Relaxed surfaces of SiNbP (P4/nmm)

Miller indices refer to the conventional cell with roughly a = 3.4 Å, c = 7.6 Å. A slab's termination, or an adsorbate's site, needn't be the most stable one. Unless it was free, the lattice is the bulk crystal's, which may come from another functional.

A (001) slab (4 Nb, 4 P and 4 Si atoms), relaxed in r2SCAN:
12
Lattice="3.4285 0 0 0 3.4285 0 0 0 28.6131" pbc="T T F"
P 2.571 2.571 7.464
Nb 0.857 0.857 8.404
Si 2.571 0.857 10.427
Si 0.857 2.571 10.427
Nb 2.571 2.571 12.482
P 0.857 0.857 13.489
P 2.571 2.571 15.124
Nb 0.857 0.857 16.131
Si 2.571 0.857 18.186
Si 0.857 2.571 18.186
Nb 2.571 2.571 20.209
P 0.857 0.857 21.149

A (111) slab (10 Nb, 10 P and 10 Si atoms), relaxed in r2SCAN:
30
Lattice="4.8487 0 0 2.4243 8.1236 0 0 0 25.1271" pbc="T T F"
Nb 4.849 1.568 7.646
P 2.424 2.249 7.554
Si 3.655 7.386 7.792
Si 6.042 7.386 7.792
P 4.849 4.236 8.185
Nb 2.424 4.977 8.558
Nb 2.424 0.847 9.759
P 4.849 1.805 10.044
Si 3.631 6.659 10.178
Si 6.066 6.659 10.178
P 2.424 3.383 10.526
Nb 4.849 4.331 10.808
Nb 4.849 0.129 12.022
P 2.424 1.109 12.296
Si 3.639 5.953 12.564
Si 6.058 5.953 12.564
P 4.849 2.673 12.831
Nb 2.424 3.653 13.105
Nb 4.849 7.575 14.319
P 4.849 0.4 14.601
Si 3.631 5.247 14.949
Si 6.066 5.247 14.949
P 2.424 1.977 15.083
Nb 4.849 2.935 15.368
Nb 2.424 6.93 16.569
P 4.849 7.671 16.942
Si 3.655 4.521 17.336
Si 6.042 4.521 17.336
Nb 2.424 2.214 17.481
P 4.849 1.534 17.574

A (101) slab (10 Nb, 10 P and 10 Si atoms), relaxed in r2SCAN:
30
Lattice="3.4285 0 0 0 8.4776 0 0 0 29.5672" pbc="T T F"
P 2.571 1.764 7.64
Si 2.571 6.676 7.607
Nb 0.857 0.116 8.637
Nb 2.571 4.122 8.579
Si 0.857 6.033 9.21
P 0.857 2.562 9.598
P 2.571 0.347 10.567
Si 2.571 5.374 10.842
Nb 2.571 2.793 11.621
Nb 0.857 7.228 11.721
Si 0.857 4.668 12.422
P 0.857 1.191 12.754
P 2.571 7.451 13.683
Si 2.571 3.976 14
Nb 2.571 1.404 14.735
Nb 0.857 5.845 14.833
Si 0.857 3.273 15.568
P 0.857 8.276 15.884
P 2.571 6.059 16.813
Si 2.571 2.582 17.145
Nb 2.571 0.021 17.846
Nb 0.857 4.457 17.946
Si 0.857 1.876 18.725
P 0.857 6.903 19
P 2.571 4.687 19.969
Si 2.571 1.216 20.357
Nb 2.571 7.133 20.931
Nb 0.857 3.127 20.988
P 0.857 5.486 21.927
Si 0.857 0.574 21.96

A (113) slab (12 Nb, 12 P and 12 Si atoms), relaxed in r2SCAN:
36
Lattice="4.8487 0 0 2.4243 10.6307 0 0 0 26.0121" pbc="T T F"
P 4.849 3.152 7.606
Nb 2.424 3.25 8.211
Si 3.668 5.748 8.471
Si 6.029 5.749 8.471
P 2.424 1.008 9.219
Nb 2.424 7.847 9.325
P 4.849 8.553 9.495
Nb 4.849 1.72 9.828
Si 1.219 4.054 10.351
Si 3.629 4.054 10.351
Nb 4.848 6.288 10.93
P 2.424 9.97 10.864
Nb 2.424 0.004 11.586
P 2.424 7.01 11.6
Si 1.211 2.344 12.122
Si 3.637 2.345 12.122
P 4.849 8.268 12.648
Nb 2.424 4.647 12.674
Nb 2.424 9 13.338
P 4.848 5.38 13.364
Si 1.213 0.672 13.89
Si 3.636 0.672 13.89
Nb 4.849 3.013 14.426
P 2.425 6.637 14.412
P 2.424 3.677 15.148
Nb 4.849 7.36 15.082
Si 3.629 9.593 15.661
Si 6.068 9.593 15.661
Nb 2.424 1.297 16.184
P 4.849 5.094 16.517
Nb 2.424 5.8 16.687
P 4.849 2.009 16.793
Si 3.668 7.899 17.542
Si 6.03 7.899 17.541
Nb 2.424 10.398 17.801
P 4.849 10.495 18.406

A (223) slab (20 Nb, 20 P and 20 Si atoms), relaxed in r2SCAN:
60
Lattice="4.8487 0 0 2.4243 17.1277 0 0 0 25.113" pbc="T T F"
P 4.849 13.13 7.487
Si 3.661 16.128 7.497
Si 6.037 16.128 7.497
Nb 4.849 1.299 7.645
P 2.424 1.995 7.66
Nb 2.424 13.693 7.967
P 4.849 3.852 8.54
Si 1.193 7.012 8.572
Si 3.656 7.012 8.572
Nb 2.424 9.3 8.712
P 4.849 10.116 8.751
Nb 2.424 4.529 9.004
Nb 2.424 0.289 9.65
P 2.424 11.782 9.598
Si 3.634 15.08 9.776
Si 6.063 15.08 9.776
Nb 4.849 12.663 10.03
P 4.849 1.195 10.055
P 2.424 2.701 10.736
Nb 4.849 8.337 10.733
Si 1.218 5.993 10.839
Si 3.63 5.993 10.839
Nb 4.849 3.597 11.148
P 2.424 9.245 11.147
P 4.849 10.746 11.789
Nb 2.424 16.39 11.791
Si 3.64 14.03 12.014
Si 6.057 14.03 12.014
P 2.424 0.192 12.196
Nb 2.424 11.676 12.223
P 4.849 1.681 12.917
Nb 2.424 7.324 12.89
Si 1.209 4.971 13.099
Si 3.64 4.971 13.099
Nb 2.424 2.611 13.322
P 4.849 8.254 13.324
P 2.424 9.755 13.966
Nb 4.849 15.403 13.965
Si 3.63 13.007 14.274
Si 6.067 13.007 14.274
Nb 4.849 10.663 14.38
P 2.424 16.299 14.377
P 2.424 0.678 15.058
Nb 4.849 6.337 15.083
Si 1.214 3.921 15.337
Si 3.634 3.921 15.337
Nb 4.849 1.583 15.463
P 2.424 7.218 15.515
Nb 2.424 14.471 16.109
P 4.849 8.884 16.362
Nb 2.424 9.7 16.401
Si 3.656 11.988 16.541
Si 6.042 11.988 16.541
P 4.849 15.148 16.573
Nb 2.424 5.307 17.146
Nb 2.424 0.574 17.468
P 2.424 17.005 17.453
Si 1.188 2.873 17.616
Si 3.661 2.873 17.616
P 4.849 5.871 17.626

A (302) slab (20 Nb, 20 P and 20 Si atoms), relaxed in r2SCAN:
60
Lattice="3.4285 0 0 0 24.25 0 0 0 26.7634" pbc="T T F"
P 2.571 2.198 7.692
Si 2.571 22.901 8.088
Nb 2.571 4.649 8.295
Si 0.857 6.617 8.593
P 2.571 18.081 8.723
Nb 0.857 0.68 8.856
Si 2.571 14.55 9.16
Nb 2.571 20.51 9.395
P 0.857 3.229 9.457
P 2.571 9.715 9.745
Si 0.857 22.481 9.771
Nb 0.857 16.583 9.924
Si 2.571 6.253 10.256
Nb 2.571 12.15 10.432
P 0.857 19.104 10.625
P 2.571 1.203 10.735
Si 0.857 14.122 10.831
Nb 0.857 8.215 10.926
Nb 2.571 3.769 11.424
Si 2.571 22.055 11.482
P 0.857 10.746 11.643
P 2.571 17.058 11.823
Si 0.857 5.744 11.945
Nb 0.857 24.015 12.083
Si 2.571 13.671 12.547
Nb 2.571 19.61 12.584
P 0.857 2.325 12.769
P 2.571 8.674 12.856
Si 0.857 21.568 13.148
Nb 0.857 15.618 13.15
Si 2.571 5.272 13.615
Nb 2.571 11.222 13.613
P 0.857 18.165 13.907
P 2.571 0.265 13.994
Nb 0.857 7.23 14.18
Si 0.857 13.169 14.216
Nb 2.571 2.825 14.681
Si 2.571 21.096 14.818
P 0.857 9.782 14.94
P 2.571 16.094 15.12
Si 0.857 4.785 15.281
Nb 0.857 23.071 15.339
Nb 2.571 18.625 15.837
Si 2.571 12.717 15.933
P 0.857 1.387 16.028
P 2.571 7.736 16.138
Nb 0.857 14.69 16.332
Si 0.857 20.586 16.508
Nb 2.571 10.256 16.839
Si 2.571 4.359 16.992
P 0.857 17.125 17.019
P 2.571 23.61 17.306
Nb 0.857 6.33 17.368
Si 0.857 12.29 17.603
Nb 2.571 1.909 17.907
P 0.857 8.759 18.04
Si 2.571 20.223 18.17
Nb 0.857 22.191 18.469
Si 0.857 3.939 18.675
P 0.857 0.392 19.071

A (313) slab (22 Nb, 22 P and 22 Si atoms), relaxed in r2SCAN:
66
Lattice="8.4776 0 0 -1.3866 10.7529 0 0 0 26.4251" pbc="T T F"
P 0.358 9.465 7.6
Si 5.265 9.494 7.626
Nb 0.113 0.474 8.234
Nb 2.712 9.645 8.53
Si 6.007 0.816 8.628
Si 5.295 6.131 8.609
P 0.399 6.155 8.647
P 2.588 0.806 9.098
Nb 7.222 8.053 9.092
P 0.199 2.792 9.293
Si 5.324 2.894 9.52
Nb 2.737 6.437 9.532
Si 4.659 8.239 9.634
Nb 7.185 4.783 10.035
P 1.154 8.332 10.055
Nb 2.685 3.031 10.436
P -1.034 10.257 10.466
Si 4.61 4.955 10.612
Si 3.985 10.357 10.682
Nb 7.216 1.49 11.037
P 1.165 5.078 10.979
P 7.447 6.994 11.425
Nb 1.386 10.541 11.465
Si 4.655 1.717 11.636
Si 3.987 7.06 11.709
P 1.168 1.771 12.05
Nb 5.837 8.957 12.021
P 7.437 3.714 12.38
Nb 1.413 7.274 12.451
Si 3.951 3.794 12.671
Si 3.276 9.156 12.72
Nb 5.851 5.676 13.008
P -0.206 9.228 13.052
P 7.455 0.452 13.373
Nb 1.399 4.004 13.417
Si 3.973 0.524 13.705
Si 3.299 5.886 13.754
Nb 5.836 2.406 13.974
P -0.188 5.966 14.045
Nb 1.413 0.723 14.404
P 6.082 7.91 14.375
Si 3.263 2.62 14.716
Si 2.594 7.963 14.789
P -0.197 2.686 15
Nb 4.477 9.892 14.96
P 6.085 4.602 15.446
Nb 0.033 8.19 15.389
Si 1.878 10.076 15.743
Si 2.639 4.725 15.813
Nb 4.565 6.649 15.989
P 6.896 10.176 15.959
P 6.096 1.348 16.37
Nb 0.065 4.897 16.39
Si 2.59 1.441 16.791
Nb 4.513 3.243 16.893
Si 1.925 6.786 16.905
P 7.051 6.888 17.132
Nb 0.027 1.627 17.334
P 4.661 8.874 17.327
Si 1.955 3.549 17.816
P 6.851 3.525 17.778
Si 1.242 8.864 17.797
Nb 4.538 0.035 17.896
Nb 7.137 9.206 18.191
Si 1.985 0.186 18.799
P 6.892 0.215 18.825
